Relaxed surfaces of Li4Sr3La5O12 (Pm)

Miller indices refer to the conventional cell with roughly a = 7.0 Å, b = 3.7 Å, c = 13.0 Å, beta = 90.0°. A slab's termination, or an adsorbate's site, needn't be the most stable one. Unless it was free, the lattice is the bulk crystal's, which may come from another functional.

A (21-1) slab (25 La, 20 Li, 60 O and 15 Sr atoms), relaxed in r2SCAN+rVV10 with the first 42 atoms held:
120
Lattice="10.1675 0 0 -2.7964 13.5527 0 0 0 27.7308" pbc="T T F"
O 1.855 12.356 11.673
O -0.815 10.103 11.955
La 6.886 9.843 12.089
Sr 1.795 9.889 12.072
O 4.392 10.2 12.075
O 8.252 1.16 12.414
Li -0.734 8.138 12.418
Li 4.334 8.103 12.407
O 3.217 1.238 12.454
O 4.278 5.647 12.809
La 1.797 6.102 12.791
Sr 6.886 6.063 12.805
O -0.68 5.63 12.954
La 4.34 3.287 13.326
La 9.43 3.27 13.336
O 6.888 3.564 13.279
O 1.8 3.687 13.252
Li 1.799 1.233 13.715
Li 6.884 1.398 13.685
O 2.947 8.199 13.684
O 8.045 8.164 13.707
La 1.551 13.091 14.043
Sr 6.629 13.067 14.041
O 4.038 12.683 14.059
O -0.933 12.827 14.158
O 6.564 10.574 14.44
La 4.098 10.314 14.575
Sr -0.993 10.36 14.558
O 1.603 10.67 14.56
O 5.464 1.631 14.9
O 0.429 1.709 14.939
Li 1.546 8.573 14.893
Li 6.646 8.609 14.904
O 1.49 6.118 15.295
Sr 4.098 6.534 15.291
La -0.991 6.573 15.277
O 6.699 6.101 15.439
O 9.179 4.157 15.738
La 6.642 3.74 15.822
La 1.552 3.757 15.811
O 4.099 4.034 15.765
Li 4.096 1.869 16.171
O -0.22 4.691 8.048
Sr 2.313 5.192 8.021
O 5.05 4.731 8.094
La 7.493 5.295 8.069
La -0.357 2.506 8.354
La 4.868 2.513 8.368
O 2.467 2.71 8.422
O 7.518 2.977 8.426
Li 2.12 0.768 8.467
Li 7.123 0.036 8.587
O 8.485 7.254 8.97
O 3.472 7.182 9.077
Sr 1.83 12.041 9.065
La 7.137 12.054 9.101
O -0.646 11.629 9.193
O 4.684 11.886 9.257
Sr 4.416 9.426 9.497
La -0.551 9.343 9.585
O 1.874 9.745 9.583
O 0.762 0.706 9.733
O 7.127 9.81 9.664
O 5.968 0.783 9.835
Li 7.006 7.924 9.807
Li 1.985 7.872 9.851
O 7.117 5.119 10.359
Sr -0.444 5.63 10.406
La 4.619 5.7 10.353
O 2.095 5.057 10.501
O 4.619 3.161 10.734
La 2.048 2.757 10.845
O -0.483 3.054 10.769
La 7.129 2.767 10.857
Li 9.653 0.875 11.144
Li 4.574 0.806 11.165
O 5.783 7.761 11.239
O 0.692 7.698 11.258
O 6.855 12.263 11.495
Sr -0.744 12.603 11.534
La 4.305 12.613 11.528
O 5.23 8.635 16.129
O 0.115 8.655 16.126
Li 9.171 1.71 16.24
Sr 6.621 0.01 16.536
O 1.242 13.197 16.548
La 1.564 0.029 16.555
O 6.445 13.341 16.692
O 3.776 11.132 16.909
La 1.309 10.727 17.047
Sr 6.348 10.784 17.025
O -1.191 11.203 17.092
O 2.532 2.09 17.286
O 7.716 2.22 17.345
Li -1.176 8.538 17.635
Li 3.855 8.577 17.612
O -1.28 6.604 17.659
La 6.422 7.017 17.728
O 3.972 6.62 17.786
Sr 1.403 6.937 17.788
O 6.419 4.725 18.045
O 1.269 4.511 18.078
La 8.934 4.231 18.302
La 3.943 4.258 18.314
O 2.279 9.118 18.472
O 7.425 9.097 18.564
Li 1.31 2.653 18.767
Li 6.381 2.062 18.882
O 6.524 0.102 19.029
La 8.957 0.425 19.034
O -1.534 13.428 18.987
Sr 3.876 0.41 19.071
O -0.416 2.481 19.431
O 4.695 2.564 19.366
La -1.462 11.262 19.399
O 0.911 11.405 19.449
Sr 3.68 11.362 19.409
O 6.172 11.515 19.517
Li 1.382 9.673 19.906
Li 6.347 9.698 19.885
